Relaxed structures from a DFT study of the etch step (*C)3Si(OH) + H2O(g) + H2O(g) → (*C)2Si(OH)2 + *CH + H2O(g) (H2O breaking the Si-C back bond, with a second H2O as the proton's relay) on 4H-SiC(0001), with one OH on each top Si atom

They can include metastable forms, forms that only their symmetry keeps from distorting, and reference structures, such as a clean host or a free molecule. Many lattices were held, and may come from another functional. Learned potentials proposed many of the starting structures, and made any amorphous part.

A slab (48 C, 28 H, 14 O and 48 Si atoms), relaxed in r2SCAN+rVV10 with the first 36 atoms held:
138
Lattice="10.6518 0 0 -5.3259 9.2248 0 0 0 27.5" pbc="T T F"
H 0 0 6
H 5.326 0 6
H 2.663 1.538 6
H 7.989 1.538 6
H 0 3.075 6
H 5.326 3.075 6
H -2.663 4.613 6
H 2.663 4.613 6
H 0 6.15 6
H 5.326 6.15 6
H -2.663 7.688 6
H 2.663 7.688 6
C 0 0 7.098
C 5.326 0 7.098
C 2.663 1.537 7.098
C 7.989 1.537 7.098
C 0 3.075 7.098
C 5.326 3.075 7.098
C -2.663 4.612 7.098
C 2.663 4.612 7.098
C 0 6.15 7.098
C 5.326 6.15 7.098
C -2.663 7.687 7.098
C 2.663 7.687 7.098
Si 3.551 0 7.729
Si 8.877 0 7.729
Si 0.888 1.537 7.729
Si 6.214 1.537 7.729
Si -1.775 3.075 7.729
Si 3.551 3.075 7.729
Si 0.888 4.612 7.729
Si 6.213 4.612 7.729
Si -1.775 6.15 7.729
Si 3.551 6.15 7.729
Si -4.438 7.687 7.729
Si 0.888 7.687 7.729
C 8.877 0.002 9.614
C 0.886 1.541 9.617
C 6.213 1.534 9.612
C -1.776 3.078 9.617
C 3.552 3.075 9.613
C 0.885 4.613 9.618
C 6.219 4.611 9.616
C 3.552 6.15 9.609
C -1.776 6.151 9.619
C -4.437 7.688 9.614
C 0.886 7.682 9.617
C -1.778 9.223 9.614
Si 0.002 0 10.242
Si 2.663 1.537 10.242
Si 7.987 1.541 10.242
Si -0.004 3.079 10.248
Si 5.33 3.074 10.24
Si 2.662 4.614 10.236
Si 5.328 6.149 10.237
Si 2.664 7.686 10.235
Si -0.003 9.22 10.24
Si -2.658 4.616 10.258
Si -0.006 6.147 10.257
Si -2.663 7.686 10.254
C 2.665 1.538 12.123
C 7.985 1.545 12.123
C -0.005 3.077 12.137
C 5.333 3.073 12.119
C 2.66 4.615 12.114
C 5.327 6.146 12.109
C -2.663 7.684 12.138
C 2.667 7.686 12.113
C -5.322 9.223 12.124
C -0.003 9.216 12.118
C -2.655 4.62 12.15
C -0.006 6.146 12.153
Si 7.1 -0.001 12.734
Si 4.446 1.533 12.742
Si 9.759 1.532 12.748
Si 1.776 3.078 12.742
Si 4.439 4.609 12.735
Si 4.444 7.68 12.74
Si 7.106 3.091 12.782
Si -0.889 4.609 12.812
Si 1.776 6.154 12.753
Si 7.093 6.152 12.784
Si -0.895 7.688 12.789
Si -3.543 9.218 12.774
C 4.452 1.526 14.632
C 9.751 1.521 14.644
C 1.779 3.085 14.635
C 4.437 4.598 14.616
C 1.792 6.159 14.638
C 4.45 7.679 14.633
C 1.779 9.217 14.613
C 7.114 3.103 14.668
C 7.061 6.156 14.656
C -0.879 7.691 14.688
C -3.533 9.223 14.655
C -0.861 4.596 14.752
Si 2.678 1.546 15.201
Si 7.966 1.532 15.221
Si 0.016 3.029 15.241
Si 5.334 3.068 15.231
Si 2.677 4.616 15.223
Si 5.316 6.131 15.23
Si 2.684 7.694 15.22
Si -5.311 9.213 15.214
Si 0.013 9.22 15.237
Si 0.028 6.17 15.318
Si -2.644 4.693 15.45
Si -2.637 7.63 15.454
O -2.01 6.174 16.494
O 10.566 0.039 16.893
O 5.397 0.067 16.903
O 7.923 1.469 16.892
O 2.759 1.646 16.883
O 0.11 2.781 16.922
O 5.292 3.054 16.891
O 2.666 4.592 16.89
O 5.244 6.106 16.903
O 2.701 7.659 16.883
O 0.374 6.265 16.991
O -2.9 8.218 17.045
H -0.098 1.842 17.145
O 7.784 4.121 17.074
H 7.151 0.959 17.202
H 2.146 2.31 17.237
H 4.559 2.516 17.232
H 7.526 3.177 17.161
H 1.331 6.229 17.17
H -2.767 9.179 17.168
H 3.433 5.065 17.254
H 5.699 5.341 17.289
H 3.481 8.096 17.261
H 0.149 8.416 17.31
H -4.684 8.726 17.271
H -2.296 6.366 17.395
H -1.788 4.4 17.929
H -0.348 3.765 18.029
H -0.392 5.326 17.956
O -0.849 4.547 18.443

A slab (48 C, 28 H, 14 O and 48 Si atoms), relaxed in r2SCAN+rVV10 with the first 36 atoms held:
138
Lattice="10.6518 0 0 -5.3259 9.2248 0 0 0 27.5" pbc="T T F"
H 0 0 6
H 5.326 0 6
H 2.663 1.538 6
H 7.989 1.538 6
H 0 3.075 6
H 5.326 3.075 6
H -2.663 4.613 6
H 2.663 4.613 6
H 0 6.15 6
H 5.326 6.15 6
H -2.663 7.688 6
H 2.663 7.688 6
C 0 0 7.098
C 5.326 0 7.098
C 2.663 1.537 7.098
C 7.989 1.537 7.098
C 0 3.075 7.098
C 5.326 3.075 7.098
C -2.663 4.612 7.098
C 2.663 4.612 7.098
C 0 6.15 7.098
C 5.326 6.15 7.098
C -2.663 7.687 7.098
C 2.663 7.687 7.098
Si 3.551 0 7.729
Si 8.877 0 7.729
Si 0.888 1.537 7.729
Si 6.214 1.537 7.729
Si -1.775 3.075 7.729
Si 3.551 3.075 7.729
Si 0.888 4.612 7.729
Si 6.213 4.612 7.729
Si -1.775 6.15 7.729
Si 3.551 6.15 7.729
Si -4.438 7.687 7.729
Si 0.888 7.687 7.729
C 8.872 0.013 9.617
C 0.891 1.532 9.601
C 6.211 1.539 9.62
C -1.777 3.079 9.622
C 3.555 3.072 9.617
C 0.89 4.611 9.608
C 6.218 4.612 9.628
C -1.779 6.147 9.62
C 3.557 6.151 9.617
C 0.891 7.692 9.598
C 6.208 7.687 9.622
C -1.781 9.214 9.617
Si -0.005 0.008 10.242
Si 2.661 1.532 10.234
Si 0.006 3.063 10.226
Si 2.666 4.612 10.237
Si 0.005 6.159 10.219
Si 2.664 7.694 10.229
Si -0.004 9.219 10.234
Si 7.982 1.551 10.26
Si 5.33 3.076 10.26
Si -2.663 4.613 10.273
Si 5.332 6.148 10.262
Si -2.674 7.675 10.259
C 10.642 0.015 12.122
C 2.658 1.526 12.108
C 0.017 3.052 12.092
C 2.664 4.614 12.113
C 0.017 6.17 12.079
C 2.664 7.702 12.098
C -0.008 9.212 12.108
C 7.973 1.562 12.158
C 5.329 3.076 12.155
C -2.638 4.612 12.186
C 5.336 6.145 12.158
C -2.683 7.666 12.157
Si 7.09 0.006 12.744
Si 4.427 1.516 12.734
Si 1.784 3.07 12.74
Si -0.807 4.611 12.692
Si 1.785 6.165 12.727
Si 4.43 7.702 12.738
Si 9.75 1.551 12.779
Si 7.096 3.103 12.847
Si 4.428 4.614 12.775
Si -0.901 7.674 12.751
Si -3.565 9.218 12.757
Si 7.104 6.12 12.857
C -0.659 4.617 14.533
C 7.061 0.01 14.618
C 4.385 1.469 14.607
C 1.795 3.066 14.621
C 1.795 6.18 14.6
C -0.93 7.658 14.643
C 4.396 7.739 14.601
C -3.592 9.211 14.64
C 9.718 1.57 14.699
C 4.409 4.612 14.672
H -1.731 4.656 14.657
C 7.012 3.083 14.792
C 7.039 6.123 14.824
Si 2.629 1.511 15.219
Si 2.635 4.629 15.244
Si 0.047 6.18 15.238
Si 2.639 7.719 15.226
Si -0.033 9.189 15.232
Si 10.614 0.02 15.263
Si 7.93 1.531 15.301
Si 5.193 2.995 15.256
Si 0.047 3.068 15.29
Si 5.207 6.223 15.281
Si -2.699 7.681 15.311
Si 7.45 4.574 15.891
O -1.798 4.435 16.74
O 10.582 0.02 16.915
O 2.689 1.541 16.884
O 5.029 2.771 16.898
O 0.398 2.961 16.891
O 2.597 4.695 16.899
O 0.136 6.36 16.878
O 4.956 6.463 16.904
O 2.6 7.733 16.875
O -0.022 9.169 16.893
O 7.851 1.418 16.957
O -2.754 7.734 16.96
H 7.062 0.917 17.24
H 1.897 2.03 17.211
H 4.198 2.314 17.166
H 3.219 5.368 17.226
H 0.16 8.26 17.21
O 6.525 4.622 17.27
H 0.852 5.835 17.273
H 3.445 8.012 17.259
H -4.861 8.526 17.286
H 5.9 3.858 17.431
H 5.569 5.851 17.384
H -2.314 8.503 17.353
H -0.298 2.914 17.585
H -1.982 4.432 17.689
H 8.662 2.132 18.268
O -1.443 2.703 18.857
H -1.112 2.13 19.554

A slab (48 C, 28 H, 14 O and 48 Si atoms), relaxed in r2SCAN+rVV10 with the first 36 atoms held:
138
Lattice="10.6518 0 0 -5.3259 9.2248 0 0 0 27.5" pbc="T T F"
H 0 0 6
H 5.326 0 6
H 2.663 1.538 6
H 7.989 1.538 6
H 0 3.075 6
H 5.326 3.075 6
H -2.663 4.613 6
H 2.663 4.613 6
H 0 6.15 6
H 5.326 6.15 6
H -2.663 7.688 6
H 2.663 7.688 6
C 0 0 7.098
C 5.326 0 7.098
C 2.663 1.537 7.098
C 7.989 1.537 7.098
C 0 3.075 7.098
C 5.326 3.075 7.098
C -2.663 4.612 7.098
C 2.663 4.612 7.098
C 0 6.15 7.098
C 5.326 6.15 7.098
C -2.663 7.687 7.098
C 2.663 7.687 7.098
Si 3.551 0 7.729
Si 8.877 0 7.729
Si 0.888 1.537 7.729
Si 6.214 1.537 7.729
Si -1.775 3.075 7.729
Si 3.551 3.075 7.729
Si 0.888 4.612 7.729
Si 6.213 4.612 7.729
Si -1.775 6.15 7.729
Si 3.551 6.15 7.729
Si -4.438 7.687 7.729
Si 0.888 7.687 7.729
C 3.551 0.001 9.614
C 8.877 0.001 9.614
C 0.886 1.539 9.617
C 6.215 1.534 9.616
C -1.776 3.076 9.617
C 3.551 3.076 9.612
C 0.886 4.611 9.617
C 6.215 4.612 9.615
C -1.776 6.151 9.616
C 3.551 6.151 9.613
C -4.438 7.689 9.616
C 0.887 7.684 9.616
Si -0.001 0.002 10.246
Si 2.663 1.539 10.241
Si 7.991 1.538 10.246
Si 5.327 3.073 10.239
Si -2.661 4.614 10.247
Si 2.663 4.613 10.24
Si -0.002 6.147 10.249
Si 5.326 6.15 10.24
Si -2.661 7.69 10.244
Si 2.663 7.689 10.242
Si 0 9.221 10.245
Si -0.003 3.076 10.25
C -0.001 0.001 12.13
C 2.663 1.541 12.119
C 7.991 1.54 12.129
C -0.002 3.074 12.138
C 5.327 3.069 12.118
C -2.66 4.617 12.133
C 2.664 4.616 12.116
C -0.002 6.144 12.136
C 5.326 6.148 12.12
C -2.661 7.693 12.127
C 2.664 7.691 12.121
C -0.001 9.216 12.127
Si 4.439 4.606 12.748
Si 1.776 0.009 12.758
Si 7.1 0.003 12.761
Si -0.888 1.536 12.777
Si 4.438 1.53 12.753
Si 1.778 3.081 12.756
Si 7.1 3.078 12.756
Si -0.887 4.608 12.787
Si -3.552 6.158 12.754
Si 1.778 6.154 12.756
Si -0.888 7.679 12.772
Si 4.438 7.684 12.755
C 1.781 0.021 14.648
C 4.444 1.521 14.64
C 1.787 3.092 14.637
C 7.102 3.085 14.641
C 4.448 4.597 14.633
C -3.55 6.171 14.641
C 1.787 6.163 14.634
C 4.445 7.677 14.644
C 7.105 0.011 14.65
C -0.882 1.532 14.682
C -0.887 4.604 14.704
C -0.886 7.671 14.676
Si 2.679 1.562 15.25
Si 5.333 3.057 15.247
Si 2.682 4.632 15.247
Si 5.331 6.134 15.242
Si 7.993 1.553 15.272
Si 0.031 3.065 15.299
Si 7.977 4.629 15.251
Si 0.033 6.143 15.301
Si -2.662 7.709 15.257
Si 2.678 7.701 15.254
Si -5.313 9.21 15.263
Si 0.011 9.212 15.264
O 2.784 1.635 16.901
O 8.013 1.623 16.92
O 0.296 3.008 16.913
O 5.405 2.986 16.9
O 2.818 4.719 16.893
O 7.888 4.72 16.909
O 5.426 6.037 16.898
O 0.304 6.117 16.909
O -2.649 7.8 16.92
O 2.823 7.776 16.9
O -5.191 9.104 16.912
O 0.117 9.178 16.915
H 7.026 5.102 17.182
H -3.455 8.249 17.245
H 7.132 1.844 17.271
H 1.992 2.053 17.288
H 4.581 2.641 17.285
H 2.011 5.089 17.294
H 4.613 5.664 17.284
H 1.992 8.002 17.346
H 4.654 8.75 17.323
H -0.71 8.952 17.365
H -0.378 3.148 17.616
H -0.345 6.242 17.66
H -2.099 3.834 18.174
H -2.031 6.742 18.422
O -1.462 3.603 18.892
O -1.265 6.471 18.956
H -1.434 5.559 19.241
H 8.872 2.778 19.273

A slab (48 C, 28 H, 14 O and 48 Si atoms), relaxed in r2SCAN+rVV10 with the first 36 atoms held:
138
Lattice="10.6518 0 0 -5.3259 9.2248 0 0 0 27.5" pbc="T T F"
H 0 0 6
H 5.326 0 6
H 2.663 1.538 6
H 7.989 1.538 6
H 0 3.075 6
H 5.326 3.075 6
H -2.663 4.613 6
H 2.663 4.613 6
H 0 6.15 6
H 5.326 6.15 6
H -2.663 7.688 6
H 2.663 7.688 6
C 0 0 7.098
C 5.326 0 7.098
C 2.663 1.537 7.098
C 7.989 1.537 7.098
C 0 3.075 7.098
C 5.326 3.075 7.098
C -2.663 4.612 7.098
C 2.663 4.612 7.098
C 0 6.15 7.098
C 5.326 6.15 7.098
C -2.663 7.687 7.098
C 2.663 7.687 7.098
Si 3.551 0 7.729
Si 8.877 0 7.729
Si 0.888 1.537 7.729
Si 6.214 1.537 7.729
Si -1.775 3.075 7.729
Si 3.551 3.075 7.729
Si 0.888 4.612 7.729
Si 6.213 4.612 7.729
Si -1.775 6.15 7.729
Si 3.551 6.15 7.729
Si -4.438 7.687 7.729
Si 0.888 7.687 7.729
C 8.876 0.003 9.617
C 0.887 1.537 9.614
C 6.215 1.537 9.617
C -1.776 3.077 9.617
C 3.553 3.075 9.615
C 0.887 4.611 9.614
C 6.214 4.613 9.617
C -1.777 6.15 9.616
C 3.553 6.151 9.614
C -4.439 7.689 9.617
C 0.889 7.686 9.612
C -1.776 9.223 9.614
Si -0.001 0.003 10.248
Si 2.664 1.537 10.241
Si 7.99 1.541 10.25
Si -0.001 3.072 10.244
Si 5.329 3.074 10.245
Si 2.664 4.613 10.24
Si -0.001 6.149 10.24
Si 5.328 6.15 10.246
Si -2.665 7.687 10.246
Si 2.664 7.688 10.24
Si 0 9.222 10.24
Si -2.664 4.614 10.25
C -0.002 0.004 12.134
C 2.664 1.538 12.12
C 7.989 1.543 12.138
C 0.001 3.069 12.125
C 5.329 3.072 12.129
C -2.663 4.615 12.138
C 2.665 4.615 12.118
C 0 6.148 12.119
C 5.328 6.149 12.13
C -2.666 7.688 12.131
C 2.665 7.689 12.12
C -0.001 9.219 12.12
Si 1.775 6.153 12.749
Si 1.774 0.005 12.762
Si 7.1 0 12.752
Si -0.889 1.54 12.781
Si 4.438 1.531 12.752
Si 1.778 3.078 12.751
Si 7.101 3.081 12.779
Si -0.881 4.607 12.76
Si 4.439 4.61 12.757
Si -3.55 6.152 12.778
Si -0.89 7.681 12.756
Si 4.439 7.686 12.761
C 4.445 1.519 14.639
C 1.786 3.082 14.63
C -0.868 4.601 14.639
C 4.445 4.602 14.643
C 1.782 6.156 14.636
C -0.886 7.672 14.647
C 4.445 7.68 14.65
C 1.777 9.221 14.636
C 1.778 0.013 14.653
C -0.888 1.538 14.695
C 7.103 3.085 14.69
C -3.544 6.156 14.684
Si 2.675 1.553 15.246
Si 2.675 4.619 15.243
Si 0.017 6.134 15.249
Si 2.675 7.686 15.247
Si 0.01 9.203 15.239
Si 7.982 1.527 15.273
Si 0.03 3.076 15.291
Si 5.32 3.06 15.262
Si -2.624 4.623 15.284
Si 5.331 6.136 15.272
Si -2.651 7.706 15.272
Si -5.315 9.211 15.274
O 7.939 1.437 16.93
O 2.78 1.632 16.899
O 5.279 2.968 16.92
O 0.297 3.068 16.906
O -2.343 4.664 16.892
O 2.787 4.676 16.894
O 0.127 6.102 16.901
O 5.33 6.08 16.923
O 2.782 7.693 16.898
O -2.532 7.807 16.919
O -5.187 9.129 16.92
O 0.134 9.165 16.895
H 4.432 2.58 17.222
H 7.108 1.049 17.255
H 1.975 2.024 17.288
H 1.926 4.814 17.32
H -0.687 5.746 17.301
H 4.449 5.826 17.252
H 1.925 7.667 17.348
H -3.33 8.187 17.324
H -0.678 8.863 17.334
H 4.67 8.793 17.362
H -0.389 3.026 17.629
H 7.616 4.584 17.6
H 8.734 2.153 18.327
H 6.037 3.784 18.266
H 6.209 5.189 18.838
O -1.353 2.673 18.933
O 6.614 4.313 18.862
H -1.941 3.379 19.23

A slab (48 C, 28 H, 14 O and 48 Si atoms), relaxed in r2SCAN+rVV10 with the first 36 atoms held:
138
Lattice="10.6518 0 0 -5.3259 9.2248 0 0 0 27.5" pbc="T T F"
H 0 0 6
H 5.326 0 6
H 2.663 1.538 6
H 7.989 1.538 6
H 0 3.075 6
H 5.326 3.075 6
H -2.663 4.613 6
H 2.663 4.613 6
H 0 6.15 6
H 5.326 6.15 6
H -2.663 7.688 6
H 2.663 7.688 6
C 0 0 7.098
C 5.326 0 7.098
C 2.663 1.537 7.098
C 7.989 1.537 7.098
C 0 3.075 7.098
C 5.326 3.075 7.098
C -2.663 4.612 7.098
C 2.663 4.612 7.098
C 0 6.15 7.098
C 5.326 6.15 7.098
C -2.663 7.687 7.098
C 2.663 7.687 7.098
Si 3.551 0 7.729
Si 8.877 0 7.729
Si 0.888 1.537 7.729
Si 6.214 1.537 7.729
Si -1.775 3.075 7.729
Si 3.551 3.075 7.729
Si 0.888 4.612 7.729
Si 6.213 4.612 7.729
Si -1.775 6.15 7.729
Si 3.551 6.15 7.729
Si -4.438 7.687 7.729
Si 0.888 7.687 7.729
C 3.55 -0.001 9.614
C 8.877 0.003 9.617
C 0.888 1.537 9.614
C 6.215 1.537 9.616
C -1.776 3.077 9.617
C 3.552 3.075 9.615
C 0.888 4.611 9.615
C 6.214 4.613 9.616
C -1.777 6.15 9.616
C 3.552 6.151 9.614
C -4.439 7.689 9.617
C 0.888 7.686 9.613
Si -0.001 0.003 10.248
Si 2.663 1.537 10.241
Si 7.99 1.542 10.249
Si -0.001 3.072 10.245
Si 5.328 3.074 10.244
Si -2.664 4.614 10.249
Si 2.664 4.613 10.24
Si -0.001 6.148 10.241
Si 5.328 6.15 10.246
Si -2.665 7.688 10.245
Si 2.664 7.688 10.241
Si 0 9.222 10.24
C -0.002 0.003 12.134
C 2.664 1.538 12.121
C 7.988 1.544 12.137
C 0.001 3.069 12.127
C 5.329 3.072 12.128
C -2.663 4.615 12.135
C 2.665 4.615 12.118
C 0 6.147 12.12
C 5.329 6.149 12.129
C -2.665 7.69 12.129
C 2.665 7.689 12.12
C -0.001 9.22 12.119
Si 7.1 0 12.75
Si 1.774 0.006 12.764
Si -0.889 1.539 12.779
Si 4.439 1.531 12.752
Si 1.778 3.079 12.752
Si 7.1 3.084 12.778
Si -0.883 4.607 12.76
Si 4.439 4.609 12.758
Si -3.549 6.154 12.774
Si 1.775 6.153 12.75
Si -0.889 7.681 12.755
Si 4.44 7.685 12.761
C 4.446 1.518 14.64
C 1.787 3.084 14.632
C -0.872 4.6 14.64
C 4.444 4.6 14.643
C 1.782 6.158 14.637
C -0.884 7.671 14.646
C 4.445 7.677 14.648
C 1.778 9.223 14.634
C 1.777 0.015 14.657
C 9.763 1.535 14.695
C 7.103 3.09 14.687
C -3.542 6.16 14.672
Si 2.676 1.554 15.247
Si 2.676 4.624 15.248
Si 2.677 7.688 15.245
Si 0.01 9.202 15.236
Si 7.979 1.533 15.263
Si 0.028 3.076 15.279
Si 5.322 3.061 15.265
Si -2.629 4.63 15.293
Si 0.017 6.133 15.25
Si 5.336 6.132 15.27
Si -2.65 7.704 15.27
Si 5.335 9.207 15.278
O 7.917 1.452 16.926
O 2.781 1.643 16.9
O 5.286 2.974 16.922
O 0.281 3.053 16.904
O -2.355 4.672 16.9
O 2.778 4.686 16.897
O 0.129 6.091 16.902
O 5.402 6.085 16.909
O 2.783 7.712 16.897
O -2.503 7.797 16.913
O -5.23 9.115 16.929
O 0.138 9.159 16.895
H 7.052 1.128 17.236
H 4.434 2.602 17.226
H 1.987 2.06 17.282
H 1.94 4.952 17.308
H -0.692 5.747 17.3
H 4.599 5.734 17.325
H 1.925 7.795 17.339
H 4.665 8.641 17.309
H -0.677 8.853 17.328
H -3.325 8.054 17.36
H -0.431 3.044 17.578
H 7.607 4.666 17.625
H 8.692 2.082 18.254
H 6.142 3.708 18.385
O 6.744 4.231 18.947
O 9.139 2.605 18.964
H 7.412 3.607 19.273
H -1.071 1.959 19.524

A slab (48 C, 28 H, 14 O and 48 Si atoms), relaxed in r2SCAN+rVV10 with the first 36 atoms held:
138
Lattice="10.6518 0 0 -5.3259 9.2248 0 0 0 27.5" pbc="T T F"
H 0 0 6
H 5.326 0 6
H 2.663 1.538 6
H 7.989 1.538 6
H 0 3.075 6
H 5.326 3.075 6
H -2.663 4.613 6
H 2.663 4.613 6
H 0 6.15 6
H 5.326 6.15 6
H -2.663 7.688 6
H 2.663 7.688 6
C 0 0 7.098
C 5.326 0 7.098
C 2.663 1.537 7.098
C 7.989 1.537 7.098
C 0 3.075 7.098
C 5.326 3.075 7.098
C -2.663 4.612 7.098
C 2.663 4.612 7.098
C 0 6.15 7.098
C 5.326 6.15 7.098
C -2.663 7.687 7.098
C 2.663 7.687 7.098
Si 3.551 0 7.729
Si 8.877 0 7.729
Si 0.888 1.537 7.729
Si 6.214 1.537 7.729
Si -1.775 3.075 7.729
Si 3.551 3.075 7.729
Si 0.888 4.612 7.729
Si 6.213 4.612 7.729
Si -1.775 6.15 7.729
Si 3.551 6.15 7.729
Si -4.438 7.687 7.729
Si 0.888 7.687 7.729
C 3.549 0.002 9.615
C 8.876 0.001 9.613
C 0.887 1.539 9.617
C 6.214 1.536 9.615
C -1.775 3.077 9.617
C 3.551 3.076 9.614
C 0.888 4.611 9.617
C 6.215 4.611 9.616
C 3.551 6.15 9.615
C -1.776 6.15 9.615
C -4.438 7.687 9.614
C 0.886 7.685 9.615
Si 0 0 10.242
Si 2.662 1.541 10.244
Si 7.989 1.538 10.243
Si -0.002 3.076 10.249
Si 5.326 3.074 10.243
Si -2.661 4.614 10.248
Si 2.664 4.612 10.244
Si -0.002 6.147 10.246
Si 5.327 6.148 10.243
Si -2.663 7.688 10.243
Si 2.663 7.688 10.24
Si -0.001 9.223 10.242
C 2.661 1.544 12.127
C 7.989 1.54 12.124
C -0.003 3.076 12.137
C 5.326 3.071 12.125
C -2.661 4.616 12.133
C 2.665 4.613 12.125
C -0.001 6.144 12.13
C 5.329 6.146 12.124
C -2.663 7.691 12.123
C 2.664 7.69 12.118
C -5.326 9.223 12.122
C -0.002 9.221 12.123
Si 1.776 0.005 12.755
Si 7.1 0.001 12.753
Si 4.437 1.533 12.759
Si 9.763 1.532 12.76
Si 1.773 3.082 12.766
Si 7.1 3.079 12.76
Si -0.891 4.611 12.783
Si 4.441 4.609 12.76
Si -3.548 6.155 12.765
Si 1.778 6.154 12.753
Si -0.889 7.683 12.759
Si 4.44 7.683 12.753
C 1.779 0.013 14.639
C 7.102 0.003 14.641
C 7.101 3.081 14.646
C 1.786 6.158 14.635
C -0.888 7.679 14.648
C 4.444 7.679 14.638
C 4.436 1.525 14.651
C 9.763 1.525 14.656
C 1.773 3.092 14.666
C -0.89 4.609 14.697
C 4.448 4.603 14.651
C -3.544 6.163 14.656
Si 7.987 1.543 15.244
Si 2.673 7.693 15.247
Si 2.666 1.549 15.26
Si 0 3.06 15.274
Si 5.333 3.058 15.263
Si 2.676 4.626 15.259
Si 7.97 4.621 15.299
Si 5.333 6.148 15.261
Si 0.018 6.159 15.265
Si -2.661 7.699 15.265
Si -5.319 9.213 15.252
Si 0.001 9.216 15.255
O 5.278 0.008 16.909
O 2.757 1.593 16.912
O 8.074 1.6 16.896
O 0.053 2.947 16.937
O 5.416 2.975 16.911
O 2.637 4.645 16.915
O 7.814 4.761 16.915
O 5.295 6.171 16.914
O 0.129 6.264 16.915
O -2.724 7.739 16.914
O 2.654 7.662 16.9
O 5.292 9.21 16.908
H 0.988 5.941 17.239
H 7.243 1.896 17.305
H 1.986 2.016 17.321
H -0.669 2.385 17.274
H 4.652 2.527 17.309
H 3.366 5.152 17.311
H 6.066 5.711 17.297
H 3.375 8.174 17.3
H -2.109 8.377 17.308
H 0.438 8.492 17.305
H -4.712 8.595 17.293
H 7.864 4.06 17.608
H 0.072 4.139 18.544
H -0.619 5.464 18.646
O 7.946 3.456 19.215
O -0.351 4.715 19.202
H -1.836 3.894 19.396
H 8.047 2.547 19.508

A slab (48 C, 26 H, 13 O and 48 Si atoms), relaxed in r2SCAN+rVV10 with the first 36 atoms held:
135
Lattice="10.6518 0 0 -5.3259 9.2248 0 0 0 27.5" pbc="T T F"
H 0 0 6
H 5.326 0 6
H 2.663 1.538 6
H 7.989 1.538 6
H 0 3.075 6
H 5.326 3.075 6
H -2.663 4.613 6
H 2.663 4.613 6
H 0 6.15 6
H 5.326 6.15 6
H -2.663 7.688 6
H 2.663 7.688 6
C 0 0 7.098
C 5.326 0 7.098
C 2.663 1.537 7.098
C 7.989 1.537 7.098
C 0 3.075 7.098
C 5.326 3.075 7.098
C -2.663 4.612 7.098
C 2.663 4.612 7.098
C 0 6.15 7.098
C 5.326 6.15 7.098
C -2.663 7.687 7.098
C 2.663 7.687 7.098
Si 3.551 0 7.729
Si 8.877 0 7.729
Si 0.888 1.537 7.729
Si 6.214 1.537 7.729
Si -1.775 3.075 7.729
Si 3.551 3.075 7.729
Si 0.888 4.612 7.729
Si 6.213 4.612 7.729
Si -1.775 6.15 7.729
Si 3.551 6.15 7.729
Si -4.438 7.687 7.729
Si 0.888 7.687 7.729
C 0.88 1.548 9.617
C 6.212 1.535 9.607
C -1.778 3.081 9.621
C 3.546 3.076 9.599
C 0.889 4.618 9.621
C 6.219 4.612 9.622
C -1.778 6.146 9.629
C 3.564 6.148 9.617
C -4.433 7.69 9.621
C 0.886 7.682 9.618
C -1.78 9.222 9.619
C 3.553 9.22 9.598
Si 10.648 0.004 10.236
Si 2.658 1.544 10.231
Si 7.994 1.529 10.22
Si 5.316 3.074 10.223
Si 2.67 4.613 10.237
Si 2.669 7.686 10.231
Si -0.003 9.222 10.239
Si -0.007 3.09 10.258
Si -2.664 4.613 10.276
Si -0.005 6.147 10.262
Si 5.342 6.151 10.26
Si -2.662 7.682 10.263
C 5.324 0 12.117
C 10.645 0.009 12.11
C 7.998 1.514 12.081
C 2.652 1.551 12.103
C 5.301 3.068 12.086
C 2.678 4.614 12.114
C 2.675 7.684 12.101
C -0.012 3.102 12.156
C 7.975 4.592 12.192
C -0.007 6.146 12.159
C 5.356 6.152 12.158
C -2.659 7.681 12.161
Si 1.765 0.02 12.726
Si 4.424 1.536 12.737
Si 7.062 3.004 12.698
Si 1.795 6.153 12.732
Si 1.781 9.216 12.732
Si -0.893 1.549 12.754
Si 1.771 3.095 12.753
Si 4.456 4.613 12.76
Si -0.877 7.696 12.787
Si 4.45 7.69 12.753
Si -0.912 4.627 12.856
Si -3.525 6.14 12.857
C 6.99 2.879 14.544
C 1.749 0.081 14.588
C 4.405 1.53 14.619
C -0.893 1.572 14.643
C 1.774 3.13 14.643
C 1.851 6.17 14.596
C 4.471 7.701 14.635
C 1.786 9.205 14.603
H 7.507 3.818 14.671
C 4.487 4.62 14.655
C -0.864 7.71 14.7
C -0.862 4.682 14.813
C -3.495 6.222 14.818
Si -0.008 0.031 15.239
Si 2.646 1.59 15.204
Si 2.713 4.644 15.237
Si 2.707 7.704 15.219
Si 5.348 0.026 15.255
Si 7.987 1.49 15.27
Si 5.294 3.04 15.273
Si 0.005 3.091 15.298
Si 0.142 6.207 15.283
Si 5.351 6.167 15.315
Si -2.667 7.853 15.261
Si -2.371 5.116 15.902
O 7.662 3.859 16.746
O 5.34 0.007 16.9
O 10.605 0.047 16.885
O 8.006 1.344 16.915
O 2.656 1.602 16.88
O 0.128 2.941 16.949
O 5.217 2.93 16.919
O 2.802 4.677 16.89
O 0.55 6.214 16.904
O 2.75 7.752 16.876
O -2.789 8.134 16.902
O 5.334 6.199 16.963
H 8.162 0.416 17.175
H 1.844 2.022 17.228
H 4.316 2.732 17.225
H 1.905 7.435 17.246
H -2.715 9.075 17.171
H 5.68 0.827 17.293
H -0.588 2.41 17.334
H 1.988 5.055 17.271
H 4.531 5.805 17.342
O -1.875 5.941 17.252
H 5.357 8.392 17.286
H -0.282 6.12 17.425
H -2.221 6.868 17.407
H 7.56 4.057 17.682
